Relaxed structures: amorphous Al68Hf32 oxide

A learned potential made each cell by melting and quenching, and DFT then relaxed it at 0 K.

A cell of the glass, with its volume free (Al26Hf12O63), relaxed in r2SCAN+rVV10:
101
Lattice="10.466 0 0 0 10.466 0 0 0 10.466" pbc="T T T"
O 0.796 9.79 0.05
Al 1.763 0.768 0.069
Hf 3.885 3.92 0.144
O 9.045 2.377 0.198
Al 8.987 5.825 0.173
O 5.587 5.027 0.515
O 5.119 9.747 0.515
Hf 1.272 6.567 0.743
O 3.199 7.941 0.662
O 6.823 1.124 0.763
O 4.623 2.229 0.86
O 0.155 4.966 0.906
Al 6.835 9.807 0.929
O 1.02 2.101 1.118
O 2.962 5.453 1.097
Hf 9.865 9.082 1.122
Al 3.734 9.388 1.565
O 2.722 0.324 1.667
Al 9.833 1.888 1.719
O 8.223 5.874 1.752
O 9.264 0.304 2.13
O 0.951 7.975 2.133
Al 6.027 1.893 2.248
Al 6.562 5.217 2.16
O 5.967 7.048 2.221
O 6.795 3.444 2.399
Hf 4.052 6.618 2.375
O 6.849 9.516 2.612
Al 2.87 1.707 2.805
O 3.013 3.421 2.885
O 9.044 8.308 2.97
O 9.763 2.946 3.122
O 4.2 8.594 3.083
O 4.635 1.277 3.301
O 5.032 5.158 3.439
Al 8.482 6.659 3.458
O 7.275 1.391 3.692
Al 5.949 8.418 3.656
Al 0.331 8.179 3.794
O 7.625 5.152 3.946
O 2.834 6.197 4.004
Hf 8.324 10.098 3.992
O 1.569 1.468 4.088
Hf 7.985 3.178 4.2
O 10.18 6.544 4.217
Al 3.2 4.439 4.291
O 10.351 9.855 4.333
Al 0.477 2.825 4.476
O 7.09 7.369 4.545
O 1.859 8.582 4.687
Al 4.892 0.566 4.895
O 1.398 4.243 5.01
O 6.125 9.767 5.011
Al 1.502 10.342 4.998
Hf 6.084 5.563 5.301
Al 2.872 7.337 5.369
O 3.302 0.054 5.461
O 9.517 2.797 5.581
Al 0.416 5.66 5.579
O 4.333 4.259 5.713
O 4.573 7.276 5.854
O 7.084 3.816 5.973
O 8.501 10.345 6.044
O 5.501 1.576 6.257
O 9.442 5.586 6.549
O 1.527 6.741 6.483
O 0.998 0.116 6.728
Al 4.666 3.038 6.97
Hf 6.742 0.078 7.172
O 3.122 2.167 7.159
O 6.429 6.13 7.191
Hf 8.872 3.933 7.311
Al 9.782 10.374 7.344
Al 5.506 7.792 7.378
Hf 3.08 0.052 7.51
O 4.848 9.54 7.493
O 0.309 3.458 7.77
O 7.097 8.63 7.845
Al 0.982 7.67 7.935
O 9.893 8.604 8.013
Al 1.812 2.705 8.086
O 2.433 8.712 8.155
O 8.534 0.87 8.287
O 4.713 3.878 8.624
O 7.332 3.509 8.769
O 4.756 6.992 8.835
O 6.106 1.113 8.864
Hf 6.229 5.281 9.008
Al 8.369 8.101 8.988
O 0.998 1.514 9.084
O 9.38 4.78 9.247
O 1.737 6.689 9.252
Al 3.264 7.663 9.36
O 3.341 0.638 9.518
O 2.243 3.712 9.514
Al 7.655 1.865 9.596
O 7.66 6.583 9.602
Hf 0.206 3.434 9.976
Al 4.967 0.881 10.175
O 9.921 7.34 10.44
O 8.128 9.2 10.409

A cell of the glass, with its volume free (Al24Hf12O60), relaxed in r2SCAN+rVV10:
96
Lattice="10.2431 0 0 0 10.2431 0 0 0 10.2431" pbc="T T T"
O 2.775 0.518 0.149
O 3.22 3.212 0.199
O 8.741 5.108 0.172
O 5.692 0.329 0.339
O 0.305 6.915 0.259
O 0.113 0.145 0.558
Al 9.185 1.441 0.606
O 10.026 2.957 0.699
Hf 6.002 8.518 0.729
Hf 4.421 4.921 0.826
O 5.73 3.276 0.942
Hf 4.322 1.663 1.04
Hf 9.805 8.501 1.126
Al 9.989 5.67 1.486
O 5.697 6.514 1.526
O 7.822 9.235 1.49
Al 1.636 0.336 1.673
O 7.916 1.643 1.808
O 1.266 4.83 1.899
O 1.335 8.88 2.14
Al 6.701 2.822 2.344
Al 0.319 3.309 2.429
O 3.217 0.76 2.542
O 9.764 7.07 2.592
O 4.995 8.676 2.607
O 0.478 1.48 2.671
O 9.137 4.457 2.725
O 3.961 4.529 2.787
Al 7.872 0.175 2.868
O 5.532 1.619 2.934
Al 5.644 7.104 3.225
Al 2.317 4.899 3.368
O 6.505 4.191 3.453
O 9.305 9.393 3.577
Al 7.954 5.167 3.793
O 7.341 6.89 3.779
Hf 4.624 0.049 3.89
O 1.378 3.487 3.895
Hf 0.861 8.047 3.992
O 6.766 9.613 4.044
O 2.182 6.532 4.064
Al 10.163 0.818 4.255
O 8.362 1.295 4.256
Al 4.963 4.481 4.446
O 4.947 6.286 4.593
Al 8.165 8.286 4.561
O 1.3 9.945 4.594
O 9.559 7.261 5.17
O 3.347 4.459 5.282
O 3.939 8.974 5.317
O 8.25 4.611 5.427
Al 7.358 0.525 5.52
O 3.175 1.364 5.455
O 0.175 1.765 5.788
Hf 1.734 3.087 5.81
O 5.605 0.571 5.87
Hf 3.317 6.706 5.916
O 5.785 3.524 5.977
Al 2.421 9.965 6.029
O 8.011 9.197 6.123
O 1.764 8.088 6.169
O 0.748 4.635 6.385
Al 7.527 3.453 6.528
Hf 9.506 5.844 6.573
O 7.899 1.738 6.769
Hf 4.55 2.136 6.89
Al 5.066 9.273 6.902
O 4.834 7.53 7.195
O 1.186 -0.001 7.321
O 7.765 6.782 7.393
O 2.878 2.953 7.619
Hf 9.714 1.017 7.653
O 2.874 6.077 7.75
Al 0.756 8.524 7.722
O 3.731 10.188 7.653
Al 7.85 8.515 7.879
O 8.405 4.238 8.004
O 0.212 6.843 7.967
O 6.46 9.635 8.097
O 9.402 9.254 8.306
O 5.528 2.09 8.556
O 0.428 2.449 8.596
Al 4.191 6.767 8.756
O 1.945 8.297 9.016
Al 6.6 0.866 9.104
Al 2.027 3.273 9.112
Hf 7.39 5.819 9.13
O 5.446 5.514 9.234
Al 1.551 6.424 9.223
Al 3.161 9.51 9.225
O 8.29 1.31 9.336
O 1.027 4.7 9.278
Al 9.705 3.882 9.414
O 7.439 7.734 9.693
O 4.475 8.35 9.675
O 3.134 6.134 10.201

A cell of the glass, with its volume free (Al26Hf12O63), relaxed in r2SCAN+rVV10:
101
Lattice="10.4784 0 0 0 10.4784 0 0 0 10.4784" pbc="T T T"
O 5.791 6.061 0.347
O 3.468 8.739 0.279
Al 9.129 5.229 0.539
O 0.23 4.541 0.596
Al 8.195 2.231 0.677
O 0.56 8.248 0.702
O 5.213 10.425 0.675
O 3.92 4.238 0.884
Al 2.23 7.646 0.922
O 9.942 1.867 1.103
O 8.573 6.779 1.06
Al 3.483 10.408 1.196
O 8.261 3.865 1.35
Hf 6.837 9.675 1.501
O 1.684 0.298 1.612
O 1.749 3.055 1.85
Al 9.679 7.934 1.823
O 8.876 9.508 1.785
O 7.614 1.145 1.918
O 2.192 6.198 1.926
Al 5.867 6.336 2.035
Al 0.062 3.486 2.095
Al 3.472 3.055 2.152
Al 9.33 0.705 2.438
O 6.224 7.97 2.445
O 3.966 1.403 2.535
O 6.72 5.133 2.941
O 3.375 9.204 2.868
O 9.855 4.939 3.148
Al 8.237 4.137 3.226
O 4.493 6.504 3.324
O 9.454 2.541 3.354
Al 2.918 5.662 3.411
O 5.914 10.046 3.421
O 10.248 7.607 3.456
Al 4.777 8.332 3.539
Hf 2.036 0.221 3.625
O 3.778 4.07 3.579
O 10.366 0.015 3.663
Al 5.099 1.021 4.138
Hf 5.583 4.545 4.52
O 5.844 2.544 4.579
Al 10.269 8.99 4.653
O 1.329 1.9 4.799
O 7.633 4.052 4.909
O 1.963 5.628 4.904
Hf 10.421 5.948 4.938
Al 6.738 9.365 4.906
O 3.588 0.763 4.955
Al 10.135 2.409 5.001
O 8.384 8.901 5.046
O 1.571 9.488 5.164
O 5.427 8.183 5.25
O 6.153 0.304 5.669
O 8.837 1.548 5.831
O 10.41 3.969 5.78
Al 7.304 2.559 5.9
O 0.078 7.746 5.936
Al 2.607 1.763 5.978
O 5.008 5.478 6.153
O 9.125 6.012 6.595
O 3.363 3.068 6.822
Al 5.146 7.216 6.825
O 3.228 7.071 6.914
Al 1.399 9.724 6.925
Hf 2.89 5.068 6.963
Hf 8.833 8.142 6.992
O 10.131 9.979 6.985
O 6.045 2.152 7.278
Al 6.181 0.376 7.392
O 2.259 0.753 7.363
O 8.159 3.228 7.432
O 6.926 7.358 7.433
Hf 9.8 4.423 7.754
O 7.695 10.119 7.778
Hf 9.172 1.061 7.962
O 1.228 5.077 8.051
O 1.59 8.732 8.397
O 4.888 0.046 8.484
Hf 3.812 1.859 8.648
Al 6.777 3.139 8.605
Al 2.96 7.614 8.591
O 4.728 7.883 8.574
O 10.381 2.539 8.673
O 6.434 4.89 8.811
O 3.714 5.043 8.827
O 9.212 7.942 8.949
O 8.824 5.339 9.322
Hf 7.255 6.77 9.382
O 10.334 0.074 9.533
O 7.782 1.918 9.537
O 2.273 2.954 9.503
Al 0.16 8.809 9.518
O 5.255 2.863 9.63
Al 5.021 9.216 9.756
Al 5.046 4.652 9.941
O 2.209 6.713 9.896
O 2.974 0.745 10.105
O 6.683 8.605 10.229
Hf 1.092 1.485 10.319
Hf 2.155 4.768 10.358
